Relaxed surfaces of Sr10Bi4O3 (I4/mmm)

Miller indices refer to the conventional cell with roughly a = 5.1 Å, c = 40.2 Å. A slab's termination, or an adsorbate's site, needn't be the most stable one. Unless it was free, the lattice is the bulk crystal's, which may come from another functional.

A (001) slab (4 Bi, 3 O and 10 Sr atoms), relaxed in r2SCAN+rVV10 with the first 7 atoms held:
17
Lattice="5.0621 0 0 0 5.0621 0 0 0 32.0164" pbc="T T F"
O 0 0 12.807
Sr 2.531 0 12.938
Sr 0 2.531 12.938
Bi 2.531 2.531 15.32
Sr 0 0 15.914
Sr 2.531 2.531 18.698
Bi 0 0 19.292
Sr 2.531 0 7.379
Sr 0 2.531 7.379
O 0 0 7.812
Sr 0 0 10.219
Bi 2.531 2.531 10.342
Sr 2.531 0 21.734
Sr 0 2.531 21.734
O 2.531 2.531 21.874
Bi 0 0 24.142
Sr 2.531 2.531 24.452

A (110) slab (12 Bi, 9 O and 30 Sr atoms), relaxed in r2SCAN+rVV10:
51
Lattice="7.1589 0 0 -3.5794 19.2117 0 0 0 26.1383" pbc="T T F"
Sr 1.931 0 7.677
Sr 1.874 5.056 7.836
Sr -1.705 14.156 7.836
Sr -0.244 2.523 9.157
Sr 3.335 16.688 9.157
O 0.197 0 9.478
O 0.21 4.942 9.535
O 3.789 14.27 9.535
Bi 3.492 2.524 9.602
Bi 3.464 7.608 9.555
Bi -0.115 11.603 9.555
Bi -0.087 16.687 9.602
Sr -0.058 8.25 9.71
Sr 3.521 10.962 9.71
Sr 5.355 0 11.102
Sr 5.353 5.176 11.052
Sr 1.774 14.035 11.052
Sr 1.769 0 11.287
Sr 1.778 5.111 11.333
Sr -1.802 14.101 11.333
O 3.669 0 13.069
Bi 0.007 2.515 13.069
Sr 3.696 2.577 13.069
O 3.647 5.073 13.069
Bi -0.05 7.545 13.069
Sr 3.574 8.067 13.069
Sr -0.006 11.144 13.069
Bi 3.53 11.667 13.069
O 0.067 14.139 13.069
Sr 0.116 16.635 13.069
Bi 3.586 16.697 13.069
Sr 1.778 5.111 14.805
Sr -1.802 14.101 14.805
Sr 1.769 0 14.851
Sr 5.355 0 15.036
Sr 5.353 5.176 15.086
Sr 1.774 14.035 15.086
Sr -0.058 8.25 16.428
Sr 3.521 10.962 16.428
Bi 3.492 2.524 16.537
Bi -0.087 16.687 16.537
O 0.21 4.942 16.603
Bi 3.464 7.608 16.584
Bi -0.115 11.603 16.584
O 3.789 14.27 16.603
O 0.197 0 16.66
Sr -0.244 2.523 16.982
Sr 3.335 16.688 16.982
Sr 1.874 5.056 18.302
Sr -1.705 14.156 18.302
Sr 1.931 0 18.461

A (103) slab (24 Bi, 18 O and 60 Sr atoms), relaxed in r2SCAN+rVV10:
102
Lattice="10.1242 0 0 -2.531 20.6578 0 0 0 29.5232" pbc="T T F"
Sr -0.001 1.408 7.521
Sr -0.001 15.663 7.918
Sr 5.069 15.658 7.916
O 2.518 16.043 8.351
O 7.583 15.981 8.365
Sr 2.531 18.362 8.51
Sr 7.59 18.276 8.694
Bi 2.456 3.323 8.78
Bi 7.667 3.323 8.781
Sr -0.012 9.673 8.78
Sr 5.072 9.663 8.775
Sr 5.062 5.612 9.24
Sr -0.001 5.676 9.318
Sr 2.61 0.028 9.739
Sr 7.512 0.029 9.742
Bi 0.01 12.723 9.837
Bi 5.05 12.718 9.838
O -0.001 0.073 9.932
O 2.53 20.521 10.107
Bi 2.542 8.065 10.435
Sr 2.531 14.931 10.424
Sr 7.591 14.86 10.427
Bi 7.581 8.064 10.45
Sr 5.06 2.344 10.748
Sr 0.001 2.41 10.997
Bi -0.019 17.334 11.523
Bi 5.077 17.334 11.523
O 5.061 4.72 11.717
O 0 4.855 11.848
Sr 2.55 4.944 11.808
Sr 7.574 4.941 11.81
Sr 2.526 11.281 11.863
Sr 7.597 11.269 11.905
Sr 7.593 19.684 12.221
Sr 2.53 19.608 12.281
Sr 0.005 7.613 12.947
Sr -0.005 13.945 12.92
Sr 5.066 13.945 12.92
Sr 5.056 7.701 12.98
O 2.53 14.033 13.049
O 7.593 14.037 13.064
Bi 2.545 1.413 13.278
Bi 7.578 1.413 13.277
Sr 2.531 16.342 13.905
Sr 7.593 16.371 13.863
Sr 5.059 3.911 14.149
Sr 0.004 3.995 14.221
Bi -0.02 10.791 14.432
Bi 5.083 10.809 14.44
O 7.593 18.825 14.719
Sr 0 18.797 14.762
O 2.531 18.769 14.804
Sr 5.062 18.797 14.762
Bi 2.551 6.146 15.091
Bi 7.572 6.128 15.084
Sr 2.527 12.942 15.303
Sr 7.596 13.025 15.374
Sr 0 0.595 15.619
Sr 5.063 0.565 15.66
Bi -0.014 15.523 16.246
Bi 5.077 15.524 16.246
O 0.001 2.903 16.475
O 5.063 2.899 16.459
Sr 7.6 9.235 16.543
Sr 2.536 2.992 16.603
Sr 7.59 2.991 16.604
Sr 2.526 9.323 16.576
Sr 7.594 17.986 17.242
Sr 2.531 17.911 17.302
Sr 5.059 5.667 17.618
Sr 0.005 5.655 17.661
Sr -0.019 11.993 17.715
Sr 5.082 11.996 17.714
O 2.531 12.082 17.675
O 7.594 12.216 17.806
Bi 0.019 20.26 18
Bi 5.047 20.26 18
Sr 2.531 14.527 18.527
Sr 7.595 14.593 18.775
Sr 0 2.006 19.099
Sr 5.064 2.077 19.096
Bi -0.011 8.871 19.089
Bi 5.075 8.872 19.073
O 7.594 17.073 19.416
O 2.532 16.864 19.592
Bi 2.521 4.214 19.686
Bi 7.606 4.219 19.685
Sr -0.079 16.909 19.784
Sr 5.143 16.907 19.782
Sr 2.532 11.26 20.205
Sr 7.593 11.325 20.283
Sr 2.543 7.264 20.743
Sr 7.583 7.273 20.748
Bi 0.075 13.613 20.743
Bi 4.988 13.613 20.742
Sr 2.534 19.318 20.829
Sr 7.593 19.232 21.013
O 0.013 0.893 21.172
O 5.072 0.956 21.158
Sr 2.532 1.273 21.605
Sr 7.586 1.279 21.607
Sr 2.532 15.529 22.002

A (101) slab (12 Bi, 9 O and 30 Sr atoms), relaxed in r2SCAN+rVV10 with the first 21 atoms held:
51
Lattice="5.0621 0 0 -2.531 19.3777 0 0 0 30.0675" pbc="T T F"
Sr 2.531 9.912 12.33
Sr 0 12.862 12.719
O 2.531 12.992 12.736
Sr 2.531 15.465 13.062
Sr 0 18.055 13.403
O 2.531 18.055 13.403
Sr 0 1.268 13.744
O 0 3.741 14.07
Sr 2.531 3.871 14.087
Sr 0 6.821 14.476
Bi 0 10.17 14.917
Sr 2.531 12.531 15.228
Bi 0 15.152 15.573
Sr 2.531 17.725 15.912
Bi 2.531 0.92 16.251
Sr 0 3.541 16.597
Bi 2.531 5.902 16.908
Sr 2.531 9.251 17.349
Sr 0 12.201 17.737
O 2.531 12.331 17.755
Sr 2.531 14.804 18.08
Sr 0 13.36 7.501
Sr 2.531 16.126 7.672
O 2.531 13.808 7.857
Sr 0 18.774 7.927
Sr 0 1.984 8.37
O 2.531 18.753 8.411
Sr 2.531 4.637 8.623
O 0 4.31 9.106
Sr 0 7.578 9.535
Bi 0 10.855 10.054
Sr 2.531 13.099 10.105
Bi 0 15.876 10.62
Sr 2.531 18.395 10.744
Bi 2.531 1.519 11.287
Sr 0 4.158 11.453
Bi 2.531 6.514 11.883
O 2.531 17.386 18.426
Sr 0 17.394 18.474
Sr 0 0.596 18.82
O 0 3.062 19.091
Sr 2.531 3.181 19.144
Sr 0 6.034 19.492
Bi 0 9.56 19.934
Sr 2.531 12.086 20.442
Bi 0 14.565 20.417
Bi 2.531 0.202 21.116
Sr 2.531 17.034 21.146
Sr 0 2.854 21.787
Bi 2.531 5.152 21.753
Sr 2.531 8.365 21.951

A (101) slab (24 Bi, 18 O and 60 Sr atoms), relaxed in r2SCAN+rVV10:
102
Lattice="5.0621 0 0 0 38.7554 0 0 0 30.4561" pbc="T T F"
Sr 2.531 22.29 7.449
Sr 2.531 38.704 7.507
Sr 0 2.675 7.633
Sr 0 24.968 7.815
O 0 0.306 7.886
Sr 2.531 5.291 8.008
O 2.531 24.478 8.28
O 0 5.089 8.475
Sr 0 8.074 8.864
Sr 2.531 27.868 8.889
Sr 2.531 13.664 9.235
Bi 0 11.37 9.352
Bi 2.531 31.053 9.549
Sr 0 33.318 9.501
Sr 2.531 18.768 9.665
Bi 0 16.363 9.87
Bi 2.531 35.961 10.114
Sr 0 38.408 10.1
Bi 0 21.562 10.34
Sr 2.531 24.258 10.624
Bi 2.531 2.179 10.693
Sr 0 4.756 10.807
Bi 0 26.643 11.136
Bi 2.531 7.116 11.214
Sr 2.531 10.534 11.551
Sr 0 30.101 11.721
Sr 0 13.424 11.888
O 2.531 13.588 11.956
Sr 2.531 16.037 12.178
Sr 2.531 32.987 12.163
O 0 33.148 12.216
Sr 0 18.683 12.391
O 2.531 18.67 12.461
Sr 0 35.583 12.5
Sr 2.531 21.253 12.721
Sr 2.531 38.144 12.813
O 0 38.121 12.962
Sr 0 1.923 13.151
O 2.531 23.687 13.23
Sr 0 23.896 13.192
Sr 2.531 4.544 13.421
O 0 4.373 13.489
Sr 2.531 26.913 13.7
Sr 0 7.455 13.76
Bi 0 10.828 14.263
Sr 2.531 13.145 14.449
Bi 2.531 30.287 14.413
Sr 0 32.651 14.726
Bi 0 15.833 14.763
Sr 2.531 18.36 15.011
Bi 2.531 35.288 15.103
Bi 0 20.861 15.353
Sr 0 37.789 15.445
Bi 2.531 1.561 15.693
Sr 2.531 23.499 15.73
Sr 0 4.249 16.007
Bi 0 25.863 16.043
Bi 2.531 6.566 16.193
Sr 2.531 9.939 16.696
Sr 0 29.237 16.756
Sr 0 12.85 17.035
O 2.531 13.021 16.967
O 0 32.463 17.226
Sr 2.531 15.471 17.305
Sr 2.531 32.253 17.264
O 2.531 18.029 17.495
Sr 0 18.005 17.643
Sr 0 34.896 17.735
Sr 2.531 20.566 17.956
O 0 37.479 17.995
Sr 2.531 37.467 18.065
O 2.531 23.002 18.241
Sr 0 1.357 18.278
Sr 0 23.163 18.293
O 0 3.807 18.5
Sr 2.531 3.971 18.568
Sr 2.531 26.048 18.735
Sr 0 6.86 18.905
Bi 0 10.278 19.242
Bi 2.531 29.507 19.321
Sr 2.531 12.638 19.649
Bi 0 15.215 19.763
Sr 0 31.892 19.832
Bi 2.531 34.587 20.117
Bi 0 20.188 20.342
Sr 2.531 17.742 20.357
Bi 2.531 1.031 20.586
Sr 0 37.382 20.791
Bi 0 25.097 20.908
Sr 2.531 22.832 20.955
Bi 2.531 6.024 21.104
Sr 0 3.731 21.221
Sr 2.531 9.32 21.592
Sr 0 28.281 21.567
O 2.531 12.306 21.981
O 0 31.671 22.176
Sr 0 12.103 22.448
O 2.531 17.089 22.57
Sr 2.531 31.182 22.641
Sr 2.531 14.719 22.823
Sr 0 17.446 22.949
Sr 0 33.859 23.008

A (118) slab (16 Bi, 12 O and 40 Sr atoms), relaxed in r2SCAN+rVV10:
68
Lattice="7.1589 0 0 3.5794 23.9601 0 0 0 26.8802" pbc="T T F"
Sr 7.108 0.77 7.345
Sr 1.818 7.048 7.855
Sr 5.232 7.048 7.853
Bi 3.525 9.956 8.039
Sr 3.525 3.589 8.079
Bi 7.104 4.11 8.077
Sr 7.104 10.588 8.473
O 3.525 5.857 9.264
O 7.104 17.646 9.348
O 7.103 0.172 9.507
Sr 3.524 12.706 9.851
Sr 5.271 16.502 9.87
Sr 8.937 16.503 9.871
Bi 7.104 13.474 10.157
Sr 7.103 19.708 10.161
Bi 3.524 19.855 10.526
Sr 5.331 22.964 10.457
Sr 8.874 22.965 10.454
Bi 7.104 8.109 10.835
Sr 7.104 2.103 10.881
Sr 1.742 5.188 10.954
Sr 5.308 5.189 10.954
Bi 3.525 2.111 11.101
Sr 3.525 8.672 11.203
O 3.525 15.619 11.626
O 7.104 21.897 12.013
O 7.104 4.181 12.454
Sr 7.105 11.017 12.842
Sr 5.314 14.432 12.911
Sr 8.894 14.432 12.912
Bi 3.525 11.432 13.113
Sr 3.525 17.608 13.14
Bi 7.104 17.629 13.247
Sr 5.315 20.752 13.441
Sr 8.894 20.752 13.439
Bi 10.683 23.874 13.634
Sr 7.104 23.896 13.74
Bi 3.525 6.111 13.767
Sr 1.735 3.111 13.969
Sr 5.314 3.112 13.969
Sr 7.105 6.526 14.038
O 7.104 13.362 14.426
O 3.524 19.606 14.867
O 3.525 1.924 15.254
Sr 3.525 8.871 15.677
Bi 3.525 15.432 15.779
Sr 5.308 12.354 15.926
Sr 8.901 12.355 15.926
Bi 7.104 9.434 16.045
Sr 7.104 15.44 15.999
Sr 5.295 18.538 16.426
Sr 8.91 18.539 16.423
Bi 7.104 21.648 16.354
Bi 7.104 4.069 16.723
Sr 3.523 21.795 16.72
Sr 1.778 1.04 17.01
Sr 5.271 1.041 17.011
Sr 3.524 4.837 17.029
O 7.103 17.371 17.374
O 10.683 23.857 17.533
O 3.525 11.686 17.616
Sr 7.104 6.955 18.408
Bi 3.525 7.588 18.841
Bi 7.104 13.433 18.804
Sr 3.525 13.954 18.801
Sr 1.818 10.495 19.025
Sr 5.232 10.495 19.027
Sr 7.108 16.773 19.535

A (103) slab (12 Bi, 9 O and 30 Sr atoms), relaxed in r2SCAN+rVV10 with the first 20 atoms held:
51
Lattice="5.0621 0 0 -2.531 20.6578 0 0 0 29.0948" pbc="T T F"
O 0 4.749 11.931
Sr 2.531 4.872 11.979
Sr 2.531 19.727 12.408
Sr 0 13.925 12.836
O 2.531 14.048 12.884
Sr 0 7.639 13.073
Bi 2.531 1.483 13.362
Sr 2.531 16.368 13.801
Sr 0 3.941 14.333
Bi 0 10.78 14.315
Sr 0 18.797 14.762
O 2.531 18.797 14.762
Bi 2.531 6.156 15.209
Sr 2.531 12.995 15.19
Sr 0 0.569 15.722
Bi 0 15.453 16.161
Sr 2.531 9.298 16.45
O 0 2.889 16.639
Sr 2.531 3.011 16.687
Sr 2.531 17.867 17.115
Sr 0 1.273 7.595
Sr 0 15.574 7.854
O 2.531 15.944 8.311
Sr 0 9.556 8.75
Sr 2.531 18.201 8.792
Bi 2.531 3.268 8.854
Sr 0 5.635 9.432
Bi 0 12.639 9.743
O 0 0.064 10.03
Sr 0 20.613 9.958
Sr 2.531 14.771 10.367
Bi 2.531 7.967 10.498
Sr 0 2.391 11.065
Bi 0 17.359 11.476
Sr 2.531 11.189 11.801
O 2.531 12.013 17.507
Sr 0 11.955 17.588
Sr 0 5.612 17.74
Bi 0 20.229 17.953
Sr 2.531 14.524 18.667
Bi 0 8.812 19.015
Sr 0 2.015 19.164
O 2.531 16.971 19.324
Bi 2.531 4.163 19.8
Sr 0 16.736 19.85
Sr 2.531 11.272 20.129
Sr 2.531 7.261 20.643
Bi 0 13.456 20.577
Sr 2.531 19.146 20.762
O 0 0.791 21.159
Sr 2.531 1.087 21.613
